Relaxed structures: R3c BiAlO3(11-20) on F-43m GaP(110)

1 cell of BiAlO3(11-20) on 2 of GaP(110), with [1-10-1] along [001]; the film is strained by +1.6% and +0.5% in the plane and −0.5% along its normal. The learned potential PET-MAD placed the film on the substrate, for up to three pairs of terminations. DFT then relaxed up to 6 Å on each side of the interface, with the rest of the substrate held and the rest of the film rigid, and the same atoms of each slab alone.

The interface (14 Al, 14 Bi, 20 Ga, 42 O and 20 P atoms), relaxed in r2SCAN+rVV10:
110
Lattice="0 5.4344 0 -7.6854 0 0 0 0 51.2" pbc="T T F"
P -3.849 1.202 6.864
P -0.006 1.202 6.864
Ga -5.77 2.338 7.464
Ga -1.927 2.338 7.464
Ga -3.843 0.001 8.913
Ga -0.001 0.001 8.913
P -5.766 4.078 8.999
P -1.924 4.078 8.999
P -3.843 1.336 10.891
P -0.001 1.336 10.891
Ga -5.763 2.704 10.928
Ga -1.92 2.704 10.928
Ga -3.843 0 12.827
Ga 0 0 12.827
P -5.764 4.076 12.827
P -1.921 4.076 12.827
P -3.843 1.359 14.748
P 0 1.359 14.748
Ga -5.764 2.717 14.748
Ga -1.921 2.717 14.748
Ga -3.843 0 16.669
Ga 0 0 16.669
P -5.764 4.076 16.669
P -1.921 4.076 16.669
P -3.843 1.359 18.591
P 0 1.359 18.591
Ga -5.764 2.717 18.591
Ga -1.921 2.717 18.591
P -5.765 4.072 20.522
P -1.921 4.075 20.516
Ga -7.684 5.429 20.508
Ga -3.845 5.429 20.504
P -7.684 1.369 22.418
P -3.845 1.374 22.407
Ga -1.919 2.721 22.445
Ga -5.767 2.728 22.462
Ga -7.673 0.027 24.322
Ga -3.854 0.013 24.293
P -5.767 4.045 24.405
P -1.919 4.057 24.37
O -7.663 1.022 25.906
O -3.857 1.008 25.866
Bi -1.922 2.726 26.789
Bi -5.758 2.708 26.874
O -1.909 5.026 27.254
Al -3.834 5.315 27.262
Al -0.016 5.308 27.295
O -5.767 5.05 27.358
O -0.008 3.517 27.926
O -3.809 3.561 27.959
O -3.764 0.998 28.616
O -0.017 0.931 28.719
O -5.74 2.457 29.558
Al -7.659 2.6 29.673
Al -3.858 2.582 29.669
Bi -5.809 0.2 29.806
Bi -2.016 0.191 29.793
O -1.881 2.458 29.81
O -7.472 4.01 30.908
O -3.842 3.882 31.036
O -3.862 1.195 31.052
O -7.459 1.331 31.196
O -1.883 5.181 32.166
Bi -5.957 2.89 32.361
Bi -2.115 2.889 32.374
Al -3.859 5.337 32.368
Al -0.016 5.337 32.367
O -5.726 5.179 32.569
O -0.044 3.76 33.548
O -3.598 1.267 33.63
O -0.043 1.044 33.85
O -3.597 3.982 33.767
O -5.726 2.464 34.829
Bi -5.958 0.172 35.036
Bi -2.115 0.173 35.024
Al -3.858 2.62 35.03
Al -0.016 2.62 35.031
O -1.883 2.462 35.232
O -3.887 1.043 36.211
O -7.441 3.984 36.293
O -7.44 1.265 36.43
O -3.886 3.761 36.513
O -1.883 5.181 37.492
Bi -5.957 2.89 37.687
Bi -2.115 2.889 37.699
Al -3.859 5.337 37.694
Al -0.016 5.337 37.693
O -5.726 5.179 37.895
O -0.044 3.76 38.873
O -3.66 1.206 39.005
O -3.574 3.952 39.105
O -0.055 1.049 39.162
O -5.686 2.529 40.028
Bi -5.748 0.266 40.189
Bi -2.021 0.199 40.329
Al -7.683 2.65 40.383
Al -3.821 2.703 40.48
O -1.878 2.407 40.614
O -4.049 1.119 41.608
O -7.126 1.312 41.626
O -7.437 3.88 41.821
O -4.065 3.814 41.959
O -1.659 0.135 42.59
Al -7.551 0.098 42.878
Al -4.189 5.322 42.945
Bi -6.039 2.778 43.089
O -5.906 5.036 43.466
Bi -2.101 2 43.57
O -0.095 1.474 44.133
O -3.525 0.701 44.345

The strained slab of R3c BiAlO3(11-20) alone (14 Al, 14 Bi and 42 O atoms), relaxed in r2SCAN+rVV10:
70
Lattice="0 5.4344 0 -7.6854 0 0 0 0 32" pbc="T T F"
O -7.373 0.749 6.695
O -3.95 1.51 6.902
Bi -5.953 2.034 7.49
O -2.072 5.058 7.546
Bi -2.204 2.79 7.918
Al -3.718 0.114 8.142
Al -0.358 5.344 8.075
O -5.507 0.157 8.452
O -0.241 3.837 9.065
O -3.59 3.895 9.196
O -0.237 1.141 9.412
O -3.278 1.326 9.396
O -5.731 2.417 10.379
Al -7.672 2.722 10.538
Al -3.848 2.673 10.631
Bi -5.848 0.216 10.709
Bi -1.903 0.287 10.829
O -1.852 2.542 11.008
O -3.917 1.072 11.861
O -7.417 3.965 11.921
O -7.493 1.223 12.02
O -3.92 3.795 12.122
O -1.885 5.199 13.134
Bi -5.959 2.908 13.329
Bi -2.117 2.907 13.342
Al -3.86 5.355 13.336
Al -0.017 5.354 13.335
O -5.728 5.197 13.537
O -0.046 3.778 14.516
O -3.6 1.284 14.598
O -3.599 4 14.735
O -0.045 1.061 14.818
O -5.728 2.482 15.797
Bi -5.96 0.19 16.005
Bi -2.116 0.19 15.992
Al -3.86 2.637 15.998
Al -0.018 2.637 15.999
O -1.885 2.48 16.2
O -3.888 1.06 17.178
O -7.443 4.001 17.261
O -7.442 1.283 17.398
O -3.888 3.778 17.48
O -1.885 5.199 18.46
Bi -5.959 2.908 18.655
Bi -2.117 2.907 18.667
Al -3.86 5.355 18.662
Al -0.017 5.354 18.661
O -5.728 5.197 18.863
O -0.046 3.778 19.841
O -3.662 1.223 19.973
O -0.057 1.067 20.13
O -3.576 3.969 20.073
O -5.688 2.547 20.996
Bi -5.75 0.284 21.157
Bi -2.023 0.216 21.297
Al -3.823 2.721 21.448
Al 0.001 2.668 21.351
O -1.88 2.424 21.582
O -4.051 1.136 22.576
O -7.128 1.33 22.594
O -7.439 3.897 22.789
O -4.067 3.831 22.927
O -1.661 0.153 23.558
Al -7.553 0.116 23.846
Al -4.191 5.34 23.913
Bi -6.041 2.796 24.057
O -5.908 5.054 24.434
Bi -2.103 2.017 24.538
O -0.097 1.491 25.101
O -3.527 0.718 25.313

The interface (14 Al, 14 Bi, 20 Ga, 42 O and 20 P atoms), relaxed in r2SCAN+rVV10:
110
Lattice="0 5.4344 0 -7.6854 0 0 0 0 51.2" pbc="T T F"
P -3.849 1.202 6.783
P -0.006 1.202 6.783
Ga -5.77 2.338 7.383
Ga -1.927 2.338 7.383
Ga -3.843 0.001 8.832
Ga -0.001 0.001 8.832
P -5.766 4.078 8.918
P -1.924 4.078 8.918
P -3.843 1.336 10.809
P -0.001 1.336 10.809
Ga -5.763 2.704 10.847
Ga -1.92 2.704 10.847
Ga -3.843 0 12.745
Ga 0 0 12.745
P -5.764 4.076 12.745
P -1.921 4.076 12.745
P -3.843 1.359 14.666
P 0 1.359 14.666
Ga -5.764 2.717 14.666
Ga -1.921 2.717 14.666
Ga -3.843 0 16.588
Ga 0 0 16.588
P -5.764 4.076 16.588
P -1.921 4.076 16.588
P -3.843 1.359 18.509
P 0 1.359 18.509
Ga -5.764 2.717 18.509
Ga -1.921 2.717 18.509
P -5.764 4.084 20.426
Ga -3.827 5.428 20.427
Ga -0.016 5.429 20.424
P -1.922 4.057 20.452
P -3.827 1.363 22.344
P -0.015 1.367 22.335
Ga -5.761 2.689 22.316
Ga -1.923 2.769 22.444
Ga -3.817 5.384 24.204
Ga -0.018 5.372 24.18
P -5.76 3.994 24.255
P -1.919 4.01 24.454
O -7.469 1.053 25.732
O -4.064 1.07 25.776
Bi -5.795 2.308 26.433
O -1.932 0.214 27.078
Al -3.887 0.089 27.34
Al -0.035 0.143 27.327
Bi -1.991 2.425 27.252
O -5.788 5.393 27.433
O -0.134 1.633 28.332
O -3.63 4.069 28.343
O -3.72 1.463 28.491
O -0.166 4.254 28.529
O -5.786 2.98 29.68
Al -7.678 2.756 29.766
Al -3.946 2.766 29.763
Bi -2.023 5.133 29.829
Bi -5.907 5.167 29.786
O -1.937 2.902 29.952
O -3.919 4.363 30.937
O -7.504 1.445 31.069
O -7.586 4.183 31.123
O -3.948 1.645 31.267
O -1.935 0.21 32.231
Al -3.911 0.054 32.433
Al -0.068 0.054 32.432
Bi -6.009 2.501 32.427
Bi -2.167 2.502 32.439
O -5.778 0.212 32.634
O -0.096 1.631 33.613
O -3.65 4.125 33.695
O -3.649 1.409 33.832
O -0.095 4.348 33.915
O -5.778 2.927 34.894
Al -3.91 2.772 35.095
Al -0.068 2.771 35.096
Bi -6.01 5.219 35.102
Bi -2.167 5.218 35.09
O -1.935 2.929 35.297
O -3.939 4.348 36.276
O -7.493 1.407 36.358
O -7.492 4.126 36.495
O -3.938 1.63 36.578
O -1.935 0.21 37.557
Al -3.911 0.054 37.759
Al -0.068 0.054 37.758
Bi -6.009 2.501 37.753
Bi -2.167 2.502 37.765
O -5.778 0.212 37.96
O -0.096 1.631 38.939
O -3.712 4.155 39.048
O -3.66 1.422 39.145
O -0.08 4.361 39.266
O -5.759 2.94 40.142
Bi -5.865 5.158 40.299
Al -0.057 2.767 40.431
Bi -2.127 5.163 40.395
Al -3.881 2.732 40.472
O -1.932 2.927 40.597
O -7.321 1.404 41.607
O -3.96 4.287 41.672
O -4.09 1.602 41.894
O -7.435 3.989 41.913
O -1.806 0.159 42.673
Al -7.668 0.09 42.848
Al -4.101 0.116 42.934
Bi -6.087 2.367 43.193
O -5.861 0.102 43.286
Bi -2.144 2.117 43.551
O -0.169 1.415 44.176
O -3.559 0.894 44.438

The strained slab of R3c BiAlO3(11-20) alone (14 Al, 14 Bi and 42 O atoms), relaxed in r2SCAN+rVV10:
70
Lattice="0 5.4344 0 -7.6854 0 0 0 0 32" pbc="T T F"
O -7.398 0.903 6.663
O -4.015 1.442 6.941
Bi -6.001 2.124 7.571
O -2.025 0.091 7.811
Bi -2.256 2.38 7.919
Al -3.825 0.089 8.25
Al -0.266 0.108 8.154
O -5.65 0.158 8.433
O -0.249 1.58 9.215
O -3.599 3.964 9.161
O -0.116 4.266 9.408
O -3.471 1.381 9.512
O -5.774 2.919 10.497
Al -0.042 2.723 10.622
Al -3.9 2.76 10.668
Bi -5.969 5.149 10.689
Bi -2.006 5.153 10.799
O -1.923 2.937 10.954
O -3.925 4.375 11.814
O -7.505 1.424 11.956
O -7.558 4.157 12.037
O -3.946 1.654 12.189
O -1.934 0.206 13.136
Al -3.91 0.051 13.338
Al -0.067 0.051 13.337
Bi -6.009 2.498 13.331
Bi -2.166 2.498 13.343
O -5.777 0.208 13.539
O -0.095 1.628 14.518
O -3.649 4.121 14.6
O -3.648 1.405 14.737
O -0.094 4.344 14.819
O -5.777 2.924 15.799
Al -3.91 2.768 16
Al -0.067 2.768 16.001
Bi -6.009 5.215 16.006
Bi -2.166 5.215 15.994
O -1.935 2.925 16.201
O -3.938 4.345 17.18
O -7.492 1.404 17.262
O -7.491 4.122 17.399
O -3.937 1.627 17.482
O -1.934 0.206 18.462
Al -3.91 0.051 18.664
Al -0.067 0.051 18.663
Bi -6.009 2.498 18.657
Bi -2.166 2.498 18.669
O -5.777 0.208 18.864
O -0.095 1.628 19.843
O -3.659 1.419 20.05
O -3.711 4.152 19.953
O -0.079 4.357 20.171
O -5.758 2.937 21.046
Bi -5.864 5.155 21.204
Al -0.056 2.763 21.335
Bi -2.126 5.159 21.3
Al -3.88 2.729 21.377
O -1.931 2.924 21.502
O -7.32 1.401 22.512
O -3.959 4.284 22.576
O -4.09 1.599 22.798
O -7.434 3.985 22.817
O -1.806 0.155 23.577
Al -7.667 0.086 23.753
Al -4.1 0.112 23.838
Bi -6.086 2.364 24.098
O -5.86 0.099 24.191
Bi -2.143 2.113 24.456
O -0.168 1.412 25.08
O -3.559 0.89 25.343

The interface (14 Al, 14 Bi, 20 Ga, 42 O and 20 P atoms), relaxed in r2SCAN+rVV10:
110
Lattice="0 5.4344 0 -7.6854 0 0 0 0 51.2" pbc="T T F"
P -3.849 1.202 6.834
P -0.006 1.202 6.834
Ga -5.77 2.338 7.434
Ga -1.927 2.338 7.434
Ga -3.843 0.001 8.883
Ga -0.001 0.001 8.883
P -5.766 4.078 8.969
P -1.924 4.078 8.969
P -3.843 1.336 10.86
P -0.001 1.336 10.86
Ga -5.763 2.704 10.898
Ga -1.92 2.704 10.898
Ga -3.843 0 12.796
Ga 0 0 12.796
P -5.764 4.076 12.796
P -1.921 4.076 12.796
P -3.843 1.359 14.718
P 0 1.359 14.718
Ga -5.764 2.717 14.718
Ga -1.921 2.717 14.718
Ga -3.843 0 16.639
Ga 0 0 16.639
P -5.764 4.076 16.639
P -1.921 4.076 16.639
P -3.843 1.359 18.56
P 0 1.359 18.56
Ga -5.764 2.717 18.56
Ga -1.921 2.717 18.56
Ga -3.816 5.394 20.436
Ga -0.024 0.038 20.525
P -1.892 4.047 20.532
P -5.792 4.107 20.455
P -3.846 1.414 22.243
Ga -5.787 2.708 22.324
P -7.683 1.313 22.547
Ga -1.914 2.741 22.533
Ga -3.968 0.179 24.174
P -5.622 3.884 24.312
P -2.035 4.303 24.422
Ga -7.497 5.318 24.525
O -2.552 3.619 25.831
O -6.659 0.832 25.986
Bi -4.725 1.97 26.142
O -0.609 4.645 27.067
O -4.594 4.974 27.321
Bi -0.707 2.486 27.416
Al -2.795 4.715 27.378
Al -6.469 4.973 27.362
O -6.58 3.345 28.34
O -2.426 0.708 28.434
O -2.45 3.407 28.531
O -6.561 0.638 28.764
O -4.535 1.99 29.783
Al -6.41 2.225 29.819
Al -2.717 2.156 29.835
O -0.689 2.027 29.923
Bi -4.727 5.233 29.877
Bi -0.862 5.201 29.874
O -2.651 0.619 31.038
O -6.257 3.552 31.11
O -6.275 0.833 31.278
O -2.664 3.327 31.313
O -0.685 4.744 32.305
Bi -4.759 2.453 32.5
Bi -0.917 2.452 32.512
Al -6.503 4.899 32.505
Al -2.66 4.9 32.506
O -4.528 4.742 32.707
O -6.531 3.323 33.686
O -2.4 0.829 33.768
O -2.399 3.545 33.905
O -6.53 0.606 33.988
O -4.528 2.027 34.968
Al -6.503 2.183 35.169
Al -2.66 2.182 35.168
Bi -4.76 5.169 35.175
Bi -0.917 5.17 35.163
O -0.685 2.025 35.37
O -2.688 0.606 36.349
O -6.243 3.546 36.431
O -6.242 0.828 36.568
O -2.688 3.324 36.651
O -0.685 4.744 37.63
Bi -4.759 2.453 37.826
Bi -0.917 2.452 37.838
Al -6.503 4.899 37.831
Al -2.66 4.9 37.832
O -4.528 4.742 38.033
O -6.531 3.323 39.012
O -2.369 0.838 39.066
O -2.401 3.557 39.21
O -6.52 0.57 39.359
O -4.548 2.037 40.248
Bi -0.991 5.176 40.426
Al -6.462 2.204 40.538
Al -2.699 2.214 40.495
Bi -4.782 5.176 40.54
O -0.629 1.992 40.731
O -2.719 0.663 41.577
O -6.211 3.641 41.744
O -2.596 3.346 41.912
O -6.179 0.849 42.047
Al -6.708 4.897 43.029
Bi -0.937 2.606 43.092
O -0.812 5.023 43.163
Al -2.553 0.13 43.277
Bi -4.658 2.841 43.579
O -3.982 4.759 43.783
O -2.459 1.63 44.197
O -6.393 3.817 44.361

The strained slab of R3c BiAlO3(11-20) alone (14 Al, 14 Bi and 42 O atoms), relaxed in r2SCAN+rVV10:
70
Lattice="0 5.4344 0 -7.6854 0 0 0 0 32" pbc="T T F"
O -6.485 4.033 6.803
O -6.371 1.441 6.881
O -1.462 4.77 7.124
Bi -0.528 2.891 7.485
Al -6.196 0.009 7.819
Bi -4.975 2.745 7.774
O -4.427 5.156 8.071
Al -2.682 5.056 8.306
O -6.649 3.209 9.143
O -2.225 0.986 9.294
O -2.421 3.702 9.443
O -6.616 0.542 9.489
O -4.543 2.027 10.351
Al -2.631 2.279 10.584
Al -6.511 2.183 10.659
Bi -0.872 5.241 10.71
Bi -4.712 5.233 10.758
O -0.665 2.054 11.012
O -2.751 0.61 11.848
O -6.209 3.559 11.923
O -6.203 0.833 12.061
O -2.714 3.323 12.165
O -0.686 4.766 13.142
Bi -4.76 2.474 13.337
Bi -0.918 2.474 13.349
Al -6.504 4.921 13.342
Al -2.662 4.922 13.343
O -4.529 4.764 13.544
O -6.532 3.345 14.523
O -2.401 0.851 14.605
O -2.4 3.567 14.742
O -6.532 0.628 14.825
O -4.529 2.049 15.805
Al -6.504 2.204 16.006
Al -2.661 2.204 16.005
Bi -4.761 5.191 16.012
Bi -0.918 5.192 16
O -0.686 2.047 16.207
O -2.69 0.627 17.186
O -6.244 3.568 17.268
O -6.243 0.85 17.405
O -2.689 3.345 17.488
O -0.686 4.766 18.467
Bi -4.76 2.474 18.663
Bi -0.918 2.474 18.675
Al -6.504 4.921 18.668
Al -2.662 4.922 18.669
O -4.529 4.764 18.87
O -6.532 3.345 19.849
O -2.37 0.86 19.902
O -2.402 3.579 20.047
O -6.521 0.592 20.196
O -4.549 2.058 21.085
Al -2.701 2.236 21.332
Bi -0.992 5.197 21.262
Al -6.463 2.226 21.375
Bi -4.783 5.198 21.376
O -0.63 2.014 21.568
O -2.72 0.685 22.414
O -6.213 3.663 22.581
O -2.597 3.368 22.748
O -6.18 0.871 22.884
Bi -0.938 2.628 23.929
Al -6.71 4.919 23.865
O -0.813 5.045 24
Al -2.554 0.152 24.113
Bi -4.66 2.863 24.416
O -3.984 4.781 24.62
O -2.46 1.652 25.034
O -6.394 3.839 25.197
